Relaxed structures from a DFT study of an O vacancy near the interface of amorphous Al2O3 on amorphous In3GaZn2O8

They can include metastable forms and reference structures, such as a clean host or a free molecule. Learned potentials proposed many of the starting structures, and made any amorphous part.

A periodic cell (Al52Ga10In30O157Zn20, charge +1, net moment 1 μB), relaxed in r2SCAN:
269
Lattice="11 0 0 0 11 0 0 0 26.1985" pbc="T T T"
O 0.311 10.086 0.197
O 7.505 9.488 0.291
In 8.257 3.526 0.372
Zn 3.558 0.41 0.716
In 2.537 3.774 0.693
O 5.522 7.205 0.696
Zn 6.896 0.266 0.772
O 9.152 5.213 1.045
Ga 5.72 5.302 1.058
In 3.421 7.466 1.101
In 9.374 9.126 1.111
O 5.96 3.229 1.164
O 1.286 7.755 1.171
In 0.018 6.068 1.397
O 3.839 5.266 1.49
Zn 0.028 2.356 1.622
O 3.277 9.71 1.608
O 9.15 2.236 1.71
Zn 1.343 9.734 1.938
O 3.338 2.003 1.98
O 1.038 3.893 2.278
O 5.863 0.127 2.455
O 9.395 7.505 2.45
O 0.87 0.746 2.576
O 8.895 10.511 2.645
In 5.38 2.173 2.813
O 6.453 5.65 2.819
Zn 8.418 5.71 2.765
O 3.835 7.463 3.244
In 4.5 9.568 3.281
Ga 2.361 1.441 3.492
Zn 8.887 2.703 3.541
Zn 4.191 5.2 3.465
Ga 10.378 0.048 3.591
O 0.52 6.444 3.584
O 0.294 9.394 3.653
O 7.174 1.953 3.973
O 9.424 4.488 4.032
Ga 10.195 7.713 4.142
O 6.204 8.929 4.211
In 7.348 10.697 4.207
O 3.406 0.097 4.338
O 4.744 3.521 4.272
In 0.654 4.372 4.301
Zn 2.242 7.107 4.255
O 10.066 1.497 4.636
In 6.47 6.907 4.635
O 2.677 5.291 4.79
O 1.827 2.506 4.892
O 8.568 7.125 5.082
Zn 1.388 9.277 5.303
O 8.917 10.131 5.625
In 6.355 2.819 5.701
O 6.879 4.97 5.729
O 10.932 8.033 5.904
Zn 4.324 0.409 6.04
O 6.356 0.448 5.994
In 3.189 3.855 6.143
In 8.992 4.975 6.087
O 5.107 6.885 6.245
O 0.142 4.765 6.303
In 9.247 1.018 6.527
Zn 1.328 1.461 6.534
O 4.509 2.292 6.603
O 1.481 10.49 6.74
O 8.225 2.919 6.775
In 8.943 8.393 6.934
Zn 0.45 6.495 7.074
Zn 5.886 5.44 7.339
In 3.981 8.151 7.315
O 4.334 10.204 7.607
O 10.815 1.575 7.671
O 2.136 2.858 7.694
O 9.442 6.395 7.677
O 1.879 7.699 7.877
In 6.454 10.719 8.019
O 4.208 4.705 8.077
O 7.197 8.693 8.075
Ga 1.014 9.436 8.163
O 8.368 0.521 8.392
In 3.996 2.548 8.698
O 10.255 9.116 8.736
O 5.954 1.703 8.873
In 7.782 2.759 8.881
O 6.869 4.803 8.937
In 0.421 2.968 9.084
Zn 8.685 5.575 9.27
O 4.438 8.027 9.378
O 9.501 3.811 9.644
O 1.828 9.637 9.82
Zn 2.297 7.493 9.877
In 3.963 10.118 9.911
O 3.225 1.065 9.959
In 4.88 5.169 10.09
In 6.633 8.216 10.088
In 9.305 0.081 10.168
O 6.081 10.275 10.198
Ga 10.206 8.039 10.322
O 1.87 3.7 10.381
O 8.558 7.177 10.421
O 10.847 1.379 10.488
O 0.561 6.88 10.616
Zn 1.481 0.418 10.671
O 4.655 3.206 10.708
Zn 5.978 1.566 10.901
O 7.967 1.661 10.86
O 3.238 6.271 11.07
O 6.063 6.448 11.211
O 9.879 9.505 11.485
Ga 3.027 2.715 11.572
In 1.461 5.269 11.847
In 9.291 2.893 11.851
O 3.731 9.526 12.013
Zn 7.941 6.314 12.147
O 2.121 1.258 12.324
In 4.511 7.463 12.3
O 10.857 4.01 12.424
O 7.989 4.468 12.581
O 6.284 8.617 12.572
O 5.291 1.242 12.674
O 2.92 4.043 12.849
Zn 5.492 10.361 12.81
O 10.021 1.378 13.303
Ga 9.924 8.961 13.28
O 8.7 7.561 13.465
Ga 0.844 1.429 13.603
In 2.453 9.466 13.647
O 0.623 8.366 13.703
O 0.934 5.65 14.023
O 3.418 7.539 13.997
Ga 5.878 2.07 14.184
O 5.686 3.913 14.221
Al 10.961 4.221 14.155
Al 7.54 4.199 14.271
Zn 3.841 4.483 14.375
O 7.692 2.397 14.463
In 7.131 8.496 14.543
O 1.3 10.937 14.576
O 0.922 2.87 14.734
O 6.315 10.422 14.657
O 9.389 9.911 14.797
Al 0.745 7.087 14.934
O 9.438 4.492 15.024
In 9.139 1.07 15.214
O 7.276 5.709 15.325
O 3.06 9.394 15.716
O 10.198 7.252 15.836
Al 3.635 7.645 15.848
O 5.225 1.575 15.902
O 4.037 5.776 15.893
Al 8.959 5.972 15.945
O 5.613 7.69 15.912
O 1.913 6.905 16.212
Al 6.12 0.063 16.266
O 2.992 3.537 16.274
Al 9.751 8.956 16.293
Al 1.81 10.528 16.269
Al 5.762 5.859 16.367
Al 1.211 2.651 16.499
O 8.066 8.46 16.604
O 10.372 2.065 16.693
Al 2.358 5.206 16.681
O 7.801 0.395 16.777
O 2.043 1.151 16.872
Al 4.524 2.875 16.938
O 0.265 9.728 16.926
O 0.624 4.33 17.024
O 5.722 4.188 17.199
Al 9.754 3.591 17.384
O 5.476 9.859 17.383
O 8.864 5.173 17.524
Al 6.52 8.29 17.471
O 8.015 2.895 17.818
O 6.593 6.427 17.95
O 3.84 7.767 17.857
Al 7.239 4.468 18.107
O 2.566 10.272 18.213
Al 7.886 1.238 18.329
Al 4.065 9.423 18.335
O 4.183 2.05 18.438
O 2.521 5.323 18.438
Al 2.517 1.155 18.701
Al 0.801 9.641 18.666
O 1.402 2.597 18.795
Al 2.678 6.986 18.934
Al 1.076 4.398 19.07
O 6.437 0.638 19.167
O 10.167 3.517 19.18
O 1.295 8.024 19.156
O 6.79 8.581 19.235
O 10.115 9.118 19.265
O 9.293 0.904 19.358
O 0.006 5.78 19.446
Al 10.853 1.876 19.525
O 0.756 0.231 19.553
Al 7.175 6.847 19.677
O 7.457 4.776 19.865
Al 10.626 7.467 19.901
Al 5.038 1.594 19.955
Al 9.397 5.067 19.951
O 8.885 6.839 20.028
O 4.497 9.41 20.137
Al 6.341 10.043 20.274
Al 9.432 10.375 20.254
O 3.315 0.929 20.396
O 3.385 6.825 20.542
O 1.8 4.345 20.893
O 5.89 6.448 20.864
O 5.848 2.9 20.959
O 7.926 10.242 21.072
O 0.398 1.932 21.27
Al 6.088 4.698 21.311
Al 4.775 7.818 21.286
Al 0.905 0.217 21.449
O 5.53 0.426 21.393
Al 3.755 10.537 21.473
O 9.788 4.669 21.639
Al 2.891 5.541 21.635
O 0.102 7.469 21.619
O 2.043 9.862 21.556
O 10.366 10.426 21.73
O 6.104 8.835 21.989
Al 1.322 3.135 22.08
O 4.313 4.64 22.228
Al 6.43 1.762 22.288
Al 1.651 8.184 22.387
Al 0.056 5.796 22.527
O 3.575 8.283 22.591
O 8.1 2.316 22.692
Al 7.503 9.603 22.656
O 7.13 4.891 22.831
O 1.833 6.335 22.804
O 2.715 2.454 23.006
Al 8.761 4.106 22.971
O 0.599 4.078 23.338
O 3.933 10.944 23.296
O 0.956 0.441 23.431
Al 10.392 10.013 23.422
Al 4.074 3.461 23.533
O 8.916 8.92 23.485
O 6.993 0.106 23.599
O 5.524 2.445 23.696
O 9.778 5.929 23.783
Al 2.592 0.892 23.858
O 0.679 8.823 23.865
Al 8.434 1.455 24.235
Al 6.496 5.78 24.244
O 4.939 6.447 24.17
Al 4.072 7.917 24.22
Al 5.357 10.813 24.349
Al 9.182 7.406 24.437
O 9.765 0.328 24.56
O 9.288 3.4 24.599
O 5.31 9.115 24.845
O 7.488 7.132 24.875
Al 0.023 3.863 24.964
Al 0.466 0.626 25.336
O 3.947 3.427 25.332
O 2.738 8.038 25.348
O 2.287 0.678 25.538
Al 5.642 2.634 25.593
O 6.537 4.619 25.586
Al 0.953 8.429 25.624
O 7.408 1.808 25.658
O 5.153 0.795 25.828
O 10.197 7.777 25.836
Al 6.478 8.229 25.85
O 0.378 2.339 25.861
O 0.955 4.962 26.003

A periodic cell (Al52Ga10In30O157Zn20, charge +2), relaxed in r2SCAN:
269
Lattice="11 0 0 0 11 0 0 0 26.1985" pbc="T T T"
O 0.25 10.145 0.16
In 8.235 3.512 0.296
O 7.434 9.492 0.27
Zn 6.779 0.261 0.741
Zn 3.518 0.402 0.669
In 2.537 3.783 0.72
O 5.476 7.193 0.699
O 9.046 5.215 1.018
Ga 5.678 5.3 1.073
In 3.367 7.49 1.127
O 1.244 7.855 1.146
In 9.303 9.185 1.095
O 5.914 3.259 1.175
In 10.836 6.257 1.207
Zn 10.954 2.357 1.503
O 3.799 5.301 1.549
O 3.268 9.714 1.567
O 9.095 2.262 1.712
O 3.381 1.98 1.906
Zn 1.328 9.773 1.918
O 5.792 0.174 2.448
O 1.263 3.423 2.44
O 9.261 7.528 2.415
O 0.813 0.712 2.489
O 8.774 10.549 2.626
In 5.279 2.252 2.843
Zn 8.362 5.644 2.753
O 6.395 5.716 2.862
Ga 2.22 1.63 3.348
O 0.434 6.286 3.286
O 3.626 7.575 3.329
In 4.407 9.628 3.305
Ga 10.316 0.102 3.449
Zn 8.824 2.717 3.543
Zn 4.17 5.353 3.546
O 0.15 9.399 3.572
O 7.062 2.032 3.947
O 9.397 4.482 4.032
Ga 10.227 7.634 4.026
In 7.239 10.81 4.063
In 0.644 4.369 4.239
O 6.16 9.002 4.241
O 3.332 0.209 4.25
Zn 2.016 7.11 4.264
O 4.724 3.625 4.358
O 9.898 1.409 4.62
In 6.598 6.986 4.662
O 2.614 5.313 4.808
O 1.79 2.498 4.918
O 8.708 7.237 5.159
O 0.572 7.7 5.493
Zn 0.539 9.652 5.515
O 6.975 5.02 5.702
In 6.372 2.798 5.759
O 9.64 9.924 5.975
Zn 3.708 0.309 6.142
O 7.052 0.435 6.067
In 3.24 3.792 6.067
In 9.059 4.926 6.122
O 5.17 6.88 6.219
O 0.171 4.727 6.267
Zn 1.203 1.576 6.516
O 4.521 2.083 6.539
In 9.154 0.925 6.57
O 8.227 2.961 6.816
O 1.667 10.54 6.776
Zn 0.607 6.447 7.033
In 8.952 8.339 7.133
Zn 5.968 5.41 7.306
In 4.197 8.11 7.437
O 4.44 10.184 7.542
O 10.728 1.7 7.629
O 2.182 2.859 7.681
O 9.593 6.39 7.684
O 2.052 7.695 7.873
O 4.316 4.646 8.024
In 6.491 10.758 8.033
O 7.16 8.67 8.136
Ga 1.191 9.415 8.196
O 8.43 0.458 8.526
In 4.044 2.535 8.659
O 10.443 8.989 8.711
O 6.022 1.748 8.823
In 7.86 2.777 8.912
O 6.947 4.844 8.942
In 0.46 2.974 9.1
Zn 8.764 5.603 9.293
O 4.526 8.077 9.491
O 9.555 3.843 9.684
O 3.259 1.061 9.924
Zn 2.381 7.457 9.895
O 1.918 9.623 9.871
In 4.024 10.14 9.997
In 4.997 5.141 10.092
In 6.71 8.284 10.218
O 6.128 10.362 10.22
In 9.299 0.138 10.338
O 1.909 3.7 10.388
O 8.646 7.212 10.426
Ga 10.318 8.044 10.351
O 10.901 1.384 10.476
Zn 1.519 0.421 10.671
O 4.696 3.186 10.685
O 0.66 6.879 10.669
Zn 6.006 1.569 10.896
O 7.98 1.734 10.911
O 3.331 6.224 11.058
O 6.136 6.444 11.24
O 9.949 9.511 11.505
Ga 3.072 2.712 11.569
In 9.312 2.956 11.897
In 1.526 5.261 11.875
O 3.777 9.528 12.056
Zn 8.003 6.324 12.154
O 2.157 1.258 12.319
In 4.561 7.445 12.31
O 10.89 4.053 12.452
O 6.334 8.657 12.523
O 8 4.49 12.59
O 5.296 1.265 12.673
O 2.961 4.024 12.857
Zn 5.491 10.384 12.853
O 10.035 1.369 13.274
Ga 9.956 8.97 13.307
O 8.721 7.58 13.465
Ga 0.865 1.425 13.592
O 0.642 8.342 13.709
In 2.464 9.448 13.651
O 3.449 7.529 13.992
O 1.007 5.633 14.086
Ga 5.887 2.102 14.177
O 5.702 3.94 14.223
Al 10.99 4.233 14.19
Al 7.554 4.22 14.281
Zn 3.848 4.493 14.393
O 7.708 2.412 14.451
In 7.149 8.495 14.544
O 1.296 10.922 14.556
O 0.912 2.849 14.744
O 6.315 10.407 14.657
O 9.394 9.922 14.804
O 9.445 4.513 15.017
Al 0.754 7.085 14.962
In 9.151 1.084 15.21
O 7.284 5.73 15.325
O 3.069 9.396 15.708
O 10.201 7.261 15.844
O 5.228 1.587 15.884
O 4.038 5.784 15.901
Al 3.647 7.649 15.853
O 5.619 7.697 15.903
Al 8.964 5.981 15.956
O 1.923 6.93 16.238
Al 6.115 0.072 16.257
O 2.984 3.546 16.268
Al 9.749 8.965 16.306
Al 1.81 10.525 16.258
Al 5.765 5.865 16.367
Al 1.202 2.654 16.517
O 8.065 8.468 16.604
O 10.36 2.073 16.708
Al 2.35 5.214 16.676
O 7.794 0.408 16.765
O 2.036 1.148 16.854
Al 4.518 2.882 16.925
O 0.264 9.735 16.917
O 0.607 4.343 17.015
O 5.72 4.193 17.195
Al 9.742 3.599 17.4
O 5.472 9.87 17.375
O 8.855 5.179 17.526
Al 6.514 8.3 17.467
O 8.006 2.902 17.824
O 6.589 6.435 17.949
O 3.851 7.774 17.852
Al 7.232 4.475 18.112
O 2.556 10.27 18.2
Al 7.871 1.243 18.321
Al 4.061 9.433 18.324
O 4.163 2.045 18.413
O 2.505 5.329 18.433
Al 2.496 1.151 18.683
Al 0.792 9.644 18.656
O 1.381 2.603 18.76
Al 2.667 6.996 18.91
Al 1.062 4.406 19.069
O 1.279 8.025 19.143
O 6.422 0.643 19.166
O 10.151 3.526 19.199
O 6.783 8.594 19.23
O 10.1 9.12 19.245
O 9.276 0.903 19.35
O 0.75 0.242 19.531
Al 10.836 1.877 19.506
O 10.987 5.779 19.468
Al 7.165 6.862 19.673
Al 5.009 1.593 19.925
O 7.446 4.78 19.871
Al 10.616 7.473 19.9
Al 9.382 5.077 19.987
O 8.87 6.85 20.045
O 4.482 9.423 20.127
Al 9.402 10.369 20.236
Al 6.323 10.049 20.269
O 3.298 0.932 20.377
O 3.369 6.837 20.52
O 5.87 6.46 20.849
O 5.805 2.918 20.918
O 1.786 4.343 20.874
O 7.905 10.24 21.075
O 0.377 1.943 21.253
Al 6.047 4.715 21.285
Al 4.749 7.825 21.268
Al 0.883 0.226 21.428
O 5.504 0.435 21.395
O 2.019 9.87 21.538
Al 3.726 10.54 21.461
Al 2.874 5.547 21.604
O 0.096 7.477 21.617
O 9.732 4.693 21.702
O 10.35 10.422 21.7
O 6.077 8.829 21.974
Al 1.311 3.138 22.067
Al 6.339 1.802 22.246
O 4.292 4.65 22.206
Al 1.642 8.192 22.371
Al 0.072 5.812 22.553
O 3.559 8.297 22.579
Al 7.483 9.558 22.639
O 8.035 2.224 22.685
O 7.098 4.854 22.806
O 1.849 6.351 22.787
Al 8.665 3.958 22.905
O 2.708 2.453 22.976
O 0.636 4.1 23.334
O 3.889 10.943 23.288
O 0.92 0.457 23.407
Al 10.371 10.001 23.384
Al 4.034 3.487 23.523
O 8.905 8.894 23.457
O 6.956 0.018 23.636
O 5.486 2.464 23.681
Al 2.557 0.909 23.844
O 9.996 6.017 23.929
O 0.668 8.844 23.853
Al 8.272 1.261 24.198
Al 6.481 5.754 24.227
O 4.93 6.435 24.153
Al 4.032 7.885 24.206
Al 5.299 10.771 24.34
Al 9.181 7.418 24.443
O 9.704 0.295 24.509
O 9.224 3.535 24.557
O 5.258 9.084 24.843
Al 10.949 3.965 24.924
O 7.48 7.109 24.863
Al 0.398 0.668 25.275
O 3.907 3.457 25.324
O 2.706 8.021 25.34
O 2.223 0.742 25.525
O 7.362 1.793 25.636
Al 5.599 2.666 25.581
O 6.48 4.593 25.566
Al 0.947 8.511 25.608
O 5.109 0.8 25.789
O 0.242 2.371 25.772
Al 6.435 8.198 25.833
O 10.155 7.835 25.869
O 0.882 4.912 26.135

A periodic cell (Al52Ga10In30O157Zn20, charge +2), relaxed in r2SCAN:
269
Lattice="11 0 0 0 11 0 0 0 26.1985" pbc="T T T"
O 7.503 9.457 0.247
O 0.326 10.151 0.161
In 8.289 3.487 0.289
Zn 6.848 0.216 0.741
Zn 3.545 0.417 0.663
In 2.547 3.734 0.687
O 5.548 7.155 0.688
Ga 5.71 5.249 1.039
O 9.108 5.197 1.026
In 3.46 7.506 1.093
In 9.368 9.215 1.097
O 5.968 3.2 1.155
O 1.313 7.835 1.181
In 10.874 6.271 1.254
Zn 0.022 2.341 1.522
O 3.824 5.269 1.508
O 3.323 9.726 1.546
O 9.157 2.232 1.684
O 3.425 1.971 1.913
Zn 1.392 9.806 1.907
O 9.32 7.532 2.402
O 5.913 0.068 2.457
O 0.891 0.714 2.531
O 1.301 3.451 2.47
O 8.869 10.527 2.65
Zn 8.384 5.634 2.748
In 5.406 2.105 2.795
O 6.417 5.606 2.814
O 3.721 7.614 3.271
In 4.458 9.661 3.298
Ga 2.303 1.657 3.407
Zn 4.14 5.009 3.434
Ga 10.387 0.091 3.499
Zn 8.862 2.67 3.511
O 0.41 6.334 3.456
O 0.262 9.375 3.606
Zn 2.128 6.948 3.925
O 7.179 1.91 3.976
O 9.397 4.448 4.014
Ga 10.116 7.65 4.09
In 7.342 10.665 4.241
O 3.406 0.226 4.286
O 4.714 3.405 4.27
In 0.601 4.289 4.298
O 6.108 8.942 4.335
O 10.067 1.478 4.619
In 6.423 6.871 4.565
O 2.642 5.253 4.729
O 1.809 2.498 4.982
O 8.501 7.105 5.041
Zn 0.921 9.522 5.373
In 6.34 2.759 5.709
O 6.859 4.897 5.683
O 8.929 10.11 5.666
O 10.898 7.945 5.801
Zn 4.274 0.446 6.016
O 6.345 0.469 6.006
In 8.954 4.952 6.073
In 3.153 3.883 6.178
O 5.076 6.773 6.172
O 0.089 4.772 6.278
In 9.274 1.028 6.53
Zn 1.354 1.464 6.605
O 4.479 2.309 6.642
O 8.227 2.904 6.783
O 1.512 10.476 6.803
In 8.888 8.378 6.933
Zn 0.425 6.473 7.091
Zn 5.877 5.314 7.297
In 4.893 8.284 7.424
O 9.368 6.414 7.64
O 4.38 10.267 7.626
O 10.816 1.589 7.704
O 2.117 2.905 7.738
O 1.736 7.635 7.907
O 7.01 8.69 8.004
O 4.211 4.713 8.105
In 6.451 10.887 8.079
Ga 1.049 9.362 8.211
O 8.4 0.508 8.39
In 3.982 2.585 8.738
O 10.224 9.123 8.728
O 5.986 1.819 8.886
In 7.831 2.813 8.901
O 6.876 4.836 8.938
In 0.426 3.004 9.118
Zn 8.675 5.627 9.277
O 4.556 8.054 9.463
O 9.524 3.876 9.642
Zn 2.305 7.332 9.732
O 3.242 1.061 9.946
O 1.816 9.649 9.86
In 3.935 10.107 9.935
In 4.938 5.178 10.115
In 9.354 0.1 10.161
O 6.084 10.367 10.201
Ga 10.232 8.059 10.332
In 6.672 8.318 10.284
O 1.889 3.723 10.405
O 8.549 7.234 10.419
O 10.864 1.419 10.515
O 0.549 6.867 10.633
Zn 1.5 0.452 10.677
O 4.662 3.222 10.742
O 7.997 1.679 10.844
Zn 6.001 1.593 10.924
O 3.25 6.277 11.03
O 6.084 6.437 11.291
O 9.89 9.524 11.488
Ga 3.038 2.759 11.614
In 9.307 2.88 11.885
In 1.457 5.297 11.866
O 3.738 9.545 12.038
Zn 7.966 6.293 12.159
O 2.14 1.29 12.335
In 4.495 7.469 12.291
O 10.878 3.998 12.434
O 6.288 8.674 12.523
O 8.001 4.453 12.581
O 5.292 1.277 12.688
Zn 5.452 10.397 12.847
O 2.926 4.096 12.872
O 10.032 1.368 13.318
Ga 9.927 8.98 13.283
O 8.691 7.583 13.444
Ga 0.857 1.438 13.613
O 0.616 8.366 13.711
In 2.441 9.457 13.651
O 0.925 5.659 14.032
O 3.422 7.531 13.995
Ga 5.881 2.096 14.198
O 5.7 3.935 14.236
Al 10.965 4.222 14.165
Al 7.559 4.206 14.28
Zn 3.862 4.521 14.386
O 7.7 2.401 14.469
In 7.131 8.499 14.536
O 1.298 10.936 14.574
O 6.293 10.406 14.661
O 0.916 2.871 14.757
O 9.38 9.916 14.8
Al 0.737 7.091 14.947
O 9.435 4.499 15.013
In 9.145 1.077 15.229
O 7.284 5.72 15.326
O 3.055 9.389 15.714
O 10.189 7.255 15.84
O 5.225 1.581 15.904
O 4.04 5.781 15.911
Al 3.637 7.644 15.851
O 5.616 7.691 15.907
Al 8.963 5.967 15.954
O 1.911 6.904 16.218
Al 6.112 0.064 16.265
O 2.984 3.539 16.288
Al 9.743 8.959 16.295
Al 1.805 10.523 16.268
Al 5.77 5.859 16.37
Al 1.205 2.651 16.522
O 8.06 8.472 16.603
O 10.367 2.066 16.723
Al 2.355 5.206 16.688
O 7.792 0.398 16.778
O 2.034 1.144 16.872
Al 4.519 2.879 16.939
O 0.258 9.726 16.927
O 0.61 4.332 17.049
O 5.724 4.187 17.208
Al 9.752 3.589 17.421
O 5.473 9.861 17.385
O 8.862 5.167 17.527
Al 6.518 8.294 17.468
O 8.014 2.89 17.838
O 3.844 7.768 17.852
O 6.6 6.427 17.953
Al 7.243 4.465 18.115
O 2.558 10.261 18.212
Al 7.881 1.23 18.333
Al 4.063 9.423 18.331
O 4.171 2.035 18.428
O 2.514 5.324 18.443
Al 2.504 1.142 18.695
Al 0.796 9.631 18.664
O 1.392 2.591 18.793
Al 2.677 6.988 18.922
Al 1.073 4.396 19.076
O 6.436 0.624 19.18
O 10.155 3.516 19.224
O 1.29 8.014 19.159
O 6.798 8.582 19.232
O 10.114 9.106 19.271
O 9.286 0.895 19.366
O 0.754 0.227 19.55
Al 10.847 1.869 19.527
O 10.998 5.767 19.49
Al 7.184 6.853 19.673
Al 5.021 1.57 19.931
O 7.467 4.763 19.877
Al 10.631 7.461 19.922
Al 9.397 5.066 20.014
O 8.884 6.838 20.068
O 4.501 9.403 20.134
Al 6.346 10.032 20.277
Al 9.429 10.364 20.253
O 3.314 0.907 20.389
O 3.395 6.824 20.523
O 5.892 6.439 20.848
O 5.832 2.893 20.918
O 1.807 4.337 20.884
O 7.929 10.22 21.085
O 0.395 1.932 21.273
Al 6.073 4.695 21.278
Al 4.778 7.808 21.263
Al 0.905 0.213 21.439
O 5.522 0.409 21.407
Al 3.747 10.512 21.473
Al 2.91 5.53 21.604
O 0.122 7.454 21.639
O 2.037 9.852 21.551
O 9.751 4.695 21.737
O 10.371 10.414 21.723
O 6.112 8.798 21.975
Al 1.347 3.122 22.074
Al 6.367 1.776 22.238
O 4.327 4.628 22.202
Al 1.675 8.176 22.381
Al 0.128 5.79 22.568
O 3.597 8.291 22.578
Al 7.527 9.512 22.641
O 8.068 2.175 22.686
O 7.123 4.816 22.799
O 1.902 6.344 22.794
Al 8.679 3.902 22.897
O 2.752 2.432 22.962
O 0.692 4.091 23.342
O 3.918 10.913 23.306
O 0.956 0.444 23.421
Al 10.418 9.983 23.405
Al 4.077 3.463 23.518
O 8.957 8.86 23.467
O 6.995 10.965 23.645
O 5.525 2.432 23.677
Al 2.596 0.902 23.846
O 0.713 8.826 23.868
O 10.138 5.999 24.014
Al 8.293 1.199 24.195
Al 6.525 5.723 24.219
O 4.977 6.412 24.15
Al 4.078 7.862 24.197
Al 5.336 10.733 24.346
O 9.745 0.276 24.53
Al 9.256 7.391 24.466
O 9.248 3.561 24.55
O 7.546 7.066 24.848
O 5.309 9.047 24.846
Al 10.958 4.056 24.922
Al 0.434 0.702 25.278
O 3.954 3.432 25.317
O 2.754 8.011 25.338
O 2.258 0.798 25.529
O 7.41 1.76 25.629
Al 5.644 2.622 25.575
O 6.523 4.564 25.56
Al 0.998 8.499 25.623
O 5.157 0.765 25.794
O 0.274 2.416 25.774
Al 6.504 8.162 25.819
O 10.212 7.842 25.896
O 0.926 4.943 26.163
